Relaxed structures: amorphous Co77B12P11

A learned potential made each cell by melting and quenching, and DFT then relaxed it at 0 K.

A cell of the glass, with its volume free (12 B, 77 Co and 11 P atoms), relaxed in r2SCAN:
100
Lattice="10.0683 0 0 0 10.0683 0 0 0 10.0683" pbc="T T T"
Co 1.947 2.563 0.243
Co 4.551 5.464 0.211
Co 9.583 2.788 0.34
Co 8.675 0.574 0.356
Co 5.721 0.962 0.437
P 6.689 5.211 0.562
P 0.818 9.902 0.595
Co 4.193 3.159 0.733
Co 8.226 6.71 0.662
P 4.524 8.884 0.733
Co 0.545 7.767 0.929
Co 0.054 5.158 1.029
Co 7.258 2.901 1.09
Co 2.984 7.318 1.139
Co 2.302 4.819 1.401
Co 3.221 0.754 1.479
Co 6.875 8.899 1.484
B 0.863 3.303 1.799
Co 5.464 7.075 1.983
Co 0.753 1.282 2.108
Co 7.256 0.967 2.355
Co 5.151 2.086 2.413
Co 5.763 4.473 2.391
Co 9.09 9.341 2.371
Co 8.159 4.881 2.52
P 3.915 5.541 2.538
P 9.369 6.832 2.496
Co 9.039 2.675 2.734
Co 4.967 9.614 2.742
Co 1.685 9.11 2.828
Co 2.58 2.754 2.88
Co 1.409 6.652 3.005
Co 0.596 4.395 3.424
Co 3.608 7.611 3.435
Co 7.433 7.321 3.493
B 7.09 9.356 3.534
B 0.201 0.215 3.732
B 2.017 0.884 3.675
B 3.838 1.243 3.686
Co 6.914 2.918 3.826
B 7.075 5.026 4.2
Co 5.288 5.916 4.33
Co 9.823 8.229 4.267
Co 8.401 0.849 4.38
Co 4.571 3.227 4.363
Co 2.781 5.204 4.351
Co 5.823 0.867 4.479
Co 9.203 5.893 4.579
B 1.971 8.056 4.597
Co 0.383 2.035 4.664
Co 5.566 8.267 4.685
Co 3.541 9.589 4.817
Co 8.672 3.69 5.09
Co 2.703 1.837 5.342
Co 1.237 9.819 5.366
Co 1.081 6.566 5.554
Co 7.569 9.026 5.556
Co 1.014 4.067 5.697
Co 3.541 7.222 5.782
Co 6.239 4.165 5.929
Co 7.356 6.447 5.853
P 3.266 3.862 5.985
Co 7.167 1.809 6.269
P 5.089 5.921 6.509
Co 9.467 8.081 6.549
Co 5.415 10.02 6.487
Co 9.23 0.514 6.692
B 1.125 1.396 6.681
Co 4.692 2.251 6.792
Co 9.438 5.353 6.984
B 3.913 8.683 7.068
Co 2.93 0.348 7.231
Co 9.752 2.797 7.19
Co 5.858 7.828 7.187
P 7.785 3.841 7.333
Co 2.144 5.511 7.257
Co 1.898 8.095 7.279
B 0.923 9.79 7.369
Co 2.238 2.821 7.697
Co 4.277 4.399 7.838
B 0.434 6.854 7.89
Co 7.461 9.563 7.904
Co 8.215 7.041 8.246
P 5.98 1.165 8.265
Co 6.323 5.52 8.281
Co 3.9 7.003 8.413
Co 8.071 1.958 8.65
Co 4.794 9.402 8.742
Co 0.724 1.176 8.778
Co 9.992 8.851 8.817
Co 0.618 4.255 8.858
Co 3.748 1.513 9.128
Co 5.959 3.258 9.173
P 2.752 4.459 9.342
Co 8.333 4.557 9.319
B 9.727 6.126 9.345
Co 1.703 6.447 9.415
Co 2.462 9.047 9.472
Co 6.053 7.485 9.644
P 8.034 8.634 9.785

A cell of the glass, with its volume free (12 B, 77 Co and 11 P atoms), relaxed in r2SCAN:
100
Lattice="10.0766 0 0 0 10.0766 0 0 0 10.0766" pbc="T T T"
Co 9.833 1.152 0.085
Co 6.161 5.225 0.073
Co 7.771 7.563 0.22
P 5.299 1.13 0.824
B 0.085 2.877 1.056
Co 10.011 4.842 1.135
Co 3.977 9.425 1.076
Co 10.046 7.148 1.184
Co 7.555 1.314 1.275
Co 2.169 4.042 1.316
P 7.976 5.605 1.32
Co 6.362 9.187 1.379
Co 6.035 3.179 1.533
Co 2.627 7.121 1.583
Co 5.392 6.967 1.745
Co 1.385 9.159 1.743
Co 1.439 1.507 1.759
Co 4.296 4.732 1.887
Co 8.87 9.539 1.9
Co 3.646 2.241 1.973
B 9.429 1.584 2.144
Co 8.346 3.408 2.347
Co 7.667 7.443 2.778
Co 5.619 1.101 3.045
Co 6.604 5.084 2.993
Co 1.396 5.866 3.014
P 3.76 8.363 2.985
Co 0.458 3.366 3.062
B 7.098 9.795 3.106
Co 2.911 0.276 3.223
Co 9.199 5.654 3.27
Co 0.003 8.043 3.339
Co 4.08 6.231 3.642
Co 0.36 0.519 3.687
Co 8.118 1.324 3.736
B 1.955 2.023 3.662
Co 4.815 3.457 3.811
Co 2.583 4.062 3.794
Co 5.758 8.432 3.826
P 6.809 2.952 4.002
B 6.21 6.594 4.222
Co 2.01 7.802 4.416
Co 8.33 9.112 4.469
P 4.119 1.5 4.595
B 7.776 5.927 4.711
Co 8.637 3.938 4.763
B 4.326 4.811 5.127
Co 0.559 5.093 5.152
Co 3.952 9.206 5.156
Co 6.174 0.203 5.268
Co 0.818 2.659 5.258
Co 9.518 7.092 5.34
Co 2.023 0.641 5.442
Co 6.328 4.616 5.588
P 9.315 1.159 5.703
Co 4.957 6.824 5.81
Co 0.227 9.249 5.816
Co 3.269 3.181 5.93
Co 2.697 5.655 5.889
Co 7.184 7.601 5.927
Co 7.409 2.237 6.133
B 3.208 7.693 6.116
Co 4.08 1.009 6.683
B 1.5 3.949 6.682
Co 8.428 5.564 6.718
Co 1.305 7.464 6.769
B 4.509 5.052 6.857
Co 7.917 9.791 6.912
Co 9.492 3.481 6.964
Co 5.163 8.916 7.308
Co 2.552 9.315 7.329
P 6.122 0.938 7.467
Co 1.544 1.895 7.545
Co 5.187 3.197 7.476
Co 0.626 5.523 7.672
Co 6.262 6.045 7.759
Co 9.195 7.739 7.833
Co 3.646 6.796 7.884
Co 7.325 3.916 8.002
Co 0.142 9.986 8.015
B 3.439 2.356 8.073
Co 2.838 4.29 8.138
P 7.013 8.073 8.215
Co 8.65 1.767 8.258
B 4.783 4.967 8.604
Co 4.251 0.766 9.016
Co 0.441 3.531 9.146
Co 8.657 5.581 9.124
Co 1.518 7.644 9.204
P 3.546 8.657 9.185
Co 6.471 1.993 9.283
Co 7.943 9.795 9.465
Co 5.367 7.576 9.582
Co 1.897 0.051 9.662
Co 2.299 2.279 9.828
Co 4.42 3.316 9.838
P 1.43 5.558 9.774
P 9.951 8.926 9.976
Co 8.293 3.326 10.058
Co 3.641 5.782 10.055

A cell of the glass, with its volume free (12 B, 77 Co and 11 P atoms), relaxed in r2SCAN:
100
Lattice="10.0635 0 0 0 10.0635 0 0 0 10.0635" pbc="T T T"
Co 2.073 0.631 0.07
Co 3.763 4.456 0.074
Co 4.421 6.854 0.214
Co 7.932 1.14 0.261
Co 1.557 3.143 0.284
Co 8.288 8.447 0.254
Co 4.006 9.465 0.408
Co 9.082 3.593 0.518
B 6.568 9.622 0.543
Co 0.612 7.629 0.557
B 2.66 7.976 0.579
Co 6.218 4.93 0.756
Co 3.896 2.033 1.107
Co 8.582 6.142 1.08
Co 10.013 9.949 1.056
P 6.875 2.848 1.207
Co 0.71 5.252 1.298
Co 6.424 7.738 1.586
Co 2.517 6.476 1.881
P 4.462 5.571 2.038
Co 5.487 0.271 2.171
B 3.38 0.352 2.238
Co 1.683 1.579 2.222
Co 9.105 1.81 2.179
Co 2.731 3.899 2.248
Co 1.861 9.014 2.302
Co 4.171 8.116 2.383
Co 7.777 9.834 2.438
Co 7.998 4.217 2.599
Co 9.381 8.103 2.553
Co 0.306 3.676 2.856
Co 5.47 3.858 2.887
B 0.24 0.152 3.012
B 9.58 5.72 3.016
B 0.947 7.082 2.974
Co 6.903 2.048 3.272
Co 7.766 6.546 3.339
Co 4.098 1.963 3.604
B 0.404 1.861 3.749
P 6.004 8.509 3.698
Co 5.413 6.374 3.79
B 8.823 2.754 3.972
Co 1.397 5.367 3.981
Co 3.983 9.708 4.137
Co 2.571 7.56 4.249
Co 3.688 4.729 4.298
Co 8.947 0.732 4.385
Co 2.104 3.007 4.422
Co 1.881 0.644 4.483
P 6.681 4.727 4.565
Co 8.032 8.624 4.595
Co 0.562 8.841 4.648
Co 6.283 0.419 4.74
Co 9.74 6.804 4.841
Co 8.907 4.62 4.854
Co 5.354 3.031 5.329
Co 4.69 7.808 5.541
Co 0.104 2.558 5.634
Co 7.686 2.46 5.655
Co 7.215 6.683 5.731
P 2.967 6.106 5.929
B 4.791 9.917 6.027
Co 3.573 1.458 6.112
Co 5.056 5.464 6.167
Co 2.745 9.157 6.201
P 8.055 0.337 6.315
Co 1.048 4.754 6.334
Co 0.413 0.332 6.491
Co 3.15 3.775 6.47
Co 1.321 7.364 6.641
Co 9.083 8.403 6.699
Co 6.447 8.894 6.688
Co 7.136 4.465 6.82
Co 9.165 6.002 7.008
Co 6.044 1.332 7.14
B 5.813 7.069 7.191
P 9.197 3.775 7.315
Co 5.11 3.452 7.699
P 2.177 0.624 7.803
Co 3.876 7.284 7.784
Co 8.77 1.679 7.901
Co 1.036 2.583 7.895
Co 4.314 9.838 8.003
Co 7.634 7.318 8.181
P 2.354 4.24 8.469
P 0.14 7.297 8.517
Co 7.504 9.777 8.519
Co 5.661 5.636 8.574
Co 3.467 2.216 8.76
Co 2.165 8.641 8.768
Co 9.953 9.586 8.792
Co 7.037 3.03 8.936
Co 0.292 4.977 8.929
Co 7.996 5.124 9.025
Co 5.779 8.336 9.153
Co 2.265 6.313 9.327
Co 5.577 1.068 9.621
P 10.039 1.694 9.79
B 5.182 3.115 9.841
B 6.892 6.641 9.968

A cell of the glass, with its volume free (12 B, 77 Co and 11 P atoms), relaxed in r2SCAN:
100
Lattice="10.0701 0 0 0 10.0701 0 0 0 10.0701" pbc="T T T"
Co 6.087 4.73 0.034
Co 2.35 3.811 0.195
Co 3.094 9.494 0.249
B 4.767 0.475 0.255
B 1.067 9.382 0.265
B 5.601 6.571 0.609
Co 9.472 8.318 0.641
Co 9.741 0.777 0.678
B 4.347 3.786 0.703
Co 5.775 8.602 0.807
Co 8.518 4.803 1.121
Co 7.768 9.79 1.121
Co 3.573 1.852 1.168
Co 3.67 7.463 1.237
P 1.208 2.39 1.282
Co 7.672 2.189 1.512
Co 2.29 5.687 1.643
Co 1.727 0.492 1.934
Co 4.716 5.416 2.026
Co 0.162 6.444 2.011
Co 5.694 0.769 2.055
Co 5.482 3.055 2.246
Co 0.497 4.141 2.214
Co 6.922 6.556 2.227
Co 1.609 8.27 2.159
Co 3.862 9.498 2.693
Co 9.623 1.903 2.772
P 5.086 7.581 2.844
P 8.649 7.649 2.847
Co 3.139 3.934 2.94
Co 9.593 9.596 2.857
P 6.631 4.673 3.241
Co 6.838 8.904 3.216
P 7.735 0.805 3.321
Co 8.755 5.299 3.592
Co 3.858 1.642 3.687
Co 1.6 2.402 3.798
Co 2.982 6.989 3.756
Co 7.625 2.869 4.021
Co 1.233 5.365 4.06
Co 1.595 9.971 4.077
Co 0.368 7.614 4.31
P 9.765 3.518 4.376
Co 5.339 6.034 4.422
Co 5.135 3.552 4.551
B 3.712 10.039 4.676
Co 7.548 7.078 4.796
Co 4.947 8.443 4.842
Co 5.951 0.708 4.85
B 3.078 3.056 5.008
Co 8.411 9.265 5.036
Co 9.877 1.209 5.078
Co 3.306 5.065 5.234
Co 2.546 8.56 5.535
Co 7.181 4.798 5.651
Co 1.274 3.714 5.924
Co 2.258 1.242 6.007
P 6.637 2.52 5.98
B 9.324 7.543 6.033
Co 9.511 5.52 6.083
B 5.894 6.944 6.13
Co 1.563 6.582 6.271
Co 0.425 9.295 6.306
Co 8.814 3.121 6.354
Co 4.349 2.498 6.542
Co 4.227 10.04 6.6
Co 6.431 8.865 6.659
Co 4.008 7.279 6.817
Co 8.26 0.646 6.879
Co 5.259 5.122 6.859
B 8.579 8.709 7.125
Co 7.638 6.787 7.189
P 3.101 5.163 7.435
Co 0.328 1.568 7.465
B 0.159 3.671 7.628
Co 6.091 1.052 7.675
Co 6.718 3.414 7.941
Co 2.198 9.264 7.927
Co 2.168 2.997 8.014
Co 9.837 7.263 8.035
B 6.783 5.361 8.271
Co 8.762 4.885 8.4
Co 1.175 5.222 8.413
Co 3.777 1.299 8.621
Co 9.862 9.637 8.634
Co 4.355 3.642 8.662
Co 5.657 6.973 8.68
Co 4.995 9.284 8.694
P 3.488 7.716 8.917
Co 7.5 8.855 8.871
Co 8.083 1.282 9.191
Co 1.632 1.166 9.433
Co 0.011 3.1 9.556
Co 3.711 5.665 9.715
B 6.409 0.278 9.769
P 7.842 3.352 9.761
Co 7.677 6.696 9.875
Co 1.568 7.416 9.916
Co 5.765 2.227 9.953
P 9.906 6.035 9.965
